RbPb2PI2 (P-6m2)

RbPb2PI2 was derived from RbPb2PBr2 (P-6m2; itself a randomly generated crystal) by replacing Br by I.

VASP relaxed the cell in PBE, with PBE PAW potentials (P, Rb_sv, I, Pb_d), a 450 eV cutoff, Gaussian smearing of 0.02 eV. That geometry also served for G0W0@PBE (ABINIT). A copy was also relaxed with the machine-learned potential SevenNet-0.

Computing times, on virtual CPUs of a shared server
Method | k-points | One run
PBE (VASP) | 7×7×2 | not given
SCAN (GPAW) | 7×7×2 | 2.4 min on 4 CPUs
PBE0 (PySCF) | 4×4×1 | not given
G0W0@PBE (ABINIT) | 3×3×1 | not given
SevenNet-0 | n/a | under 1 s on 1 CPU
One run is the wall time to compute the 6-atom cell from scratch, at fixed geometry with those k-points, plus any analysis of its bands, orbitals and charges, which differs between methods.

The G0W0@PBE gap is rough, as its k-mesh is coarse. Spin-orbit coupling is left out of the properties listed below, though the crystal holds I and Pb. The formation energy's elemental references include the I2 molecule and orthorhombic P.

Property | PBE | G0W0@PBE | SevenNet-0
Band gap (eV) | 0.19 | 0.50 | n/a
Formation energy (eV/atom) | −0.639 | n/a | −0.671
Volume per atom (Å³) | 37.23 | n/a | 37.49
Bulk modulus (GPa) | 25 | n/a | 24
Shear modulus (GPa) | 12 | n/a | 10
Highest TO phonon at Γ (cm⁻¹) | 179 | n/a | 194

The PBE gap is so narrow that the bands may be crossed or inverted. The hybrid PBE0 in the program PySCF disagrees on the band gap, giving 1.14 eV. LDA in the program GPAW disagrees on the volume per atom, giving 33.36 Å³.

At 0 K, PBE finds no imaginary vibration at the zone centre.

The crystal is hexagonal (P-6m2). Its primitive cell in extended XYZ format, in Å:
6
Lattice="4.3996 0 0 -2.1998 3.8101 0 0 0 13.327" pbc="T T T"
P 0 0 0
I 2.2 1.27 9.205
I 2.2 1.27 4.122
Rb 0 2.54 6.664
Pb 0 2.54 11.664
Pb 0 2.54 1.663

Rb has 6 I at 3.59 Å.